Relaxed surfaces of MnNiAs (F-43m)

Miller indices refer to the conventional cell with roughly a = 5.6 Å. A slab's termination, or an adsorbate's site, needn't be the most stable one. Unless it was free, the lattice is the bulk crystal's, which may come from another functional.

A (111) slab (4 As, 4 Mn and 4 Ni atoms, net moment 16.2 μB), relaxed in r2SCAN with the first 6 atoms held:
12
Lattice="3.965 0 0 -1.9825 3.4338 0 0 0 25.6111" pbc="T T F"
As 1.983 1.145 10.377
Ni 0 0 11.187
Mn 0 2.289 11.996
As 0 0 13.615
Ni 0 2.289 14.424
Mn 1.983 1.145 15.234
As 0 2.289 7.336
Ni 1.983 1.145 7.956
Mn 0 0 8.739
As 0 2.289 16.916
Ni 1.983 1.145 17.628
Mn 0 0 18.452

A (110) slab (6 As, 6 Mn and 6 Ni atoms, net moment 24.3 μB), relaxed in r2SCAN:
18
Lattice="3.965 0 0 0 5.6074 0 0 0 24.1926" pbc="T T F"
As 0 2.781 7.147
Mn 0 5.552 7.114
Ni 1.983 1.443 7.244
Mn 1.983 2.83 9.14
Ni 0 4.22 9.145
As 1.983 5.597 9.096
Mn 0 0.009 11.104
Ni 1.983 1.4 11.105
As 0 2.804 11.11
As 1.983 0 13.083
Mn 1.983 2.813 13.089
Ni 0 4.203 13.087
Ni 1.983 1.416 15.047
Mn 0 0.026 15.053
As 0 2.793 15.097
Ni 0 4.247 16.949
As 1.983 5.584 17.046
Mn 1.983 2.748 17.078

A (331) slab (8 As, 8 Mn and 8 Ni atoms, net moment 33.6 μB), relaxed in r2SCAN with the first 10 atoms held:
24
Lattice="3.965 0 0 1.9825 8.6416 0 0 0 23.9282" pbc="T T F"
Ni 1.983 7.732 10.034
Mn 3.965 6.368 10.356
As 3.965 3.639 10.999
Ni 1.983 2.274 11.321
Mn 3.965 0.91 11.643
As 1.983 6.822 12.286
Ni 3.965 5.458 12.607
Mn 1.983 4.093 12.929
As 1.983 1.364 13.572
Ni 0 0 13.894
As 3.965 2.584 7.29
Ni 1.983 1.448 7.614
Mn 1.983 8.55 7.77
As 1.983 5.958 8.426
Ni 3.965 4.595 8.654
Mn 1.983 3.311 9.097
As 1.983 0.433 9.729
Mn 3.965 7.302 14.175
As 3.965 4.485 14.993
Ni 1.983 3.186 15.128
Mn 3.965 1.727 15.602
As 1.983 7.822 16.2
Ni 3.965 6.498 16.349
Mn 1.983 5.197 16.581

A (100) slab (8 As, 8 Mn and 8 Ni atoms, net moment 32.6 μB), relaxed in r2SCAN:
24
Lattice="5.6074 0 0 0 5.6074 0 0 0 25.4948" pbc="T T F"
Ni 1.402 4.206 7.525
Mn 5.394 0.214 8.514
Mn 3.017 2.59 8.514
As 0.008 2.811 8.571
As 2.796 5.6 8.571
Ni 1.402 1.402 9.954
Ni 4.206 4.206 9.954
Mn 0.005 2.808 11.324
Mn 2.799 5.603 11.324
As 5.604 0.004 11.365
As 2.807 2.8 11.365
Ni 4.206 1.402 12.744
Ni 1.402 4.206 12.751
As 0.004 2.807 14.13
As 2.8 5.604 14.13
Mn 5.603 0.005 14.171
Mn 2.808 2.799 14.171
Ni 1.402 1.402 15.541
Ni 4.206 4.206 15.541
As 5.6 0.008 16.924
As 2.811 2.796 16.924
Mn 0.214 3.017 16.981
Mn 2.59 5.394 16.981
Ni 4.206 1.402 17.97
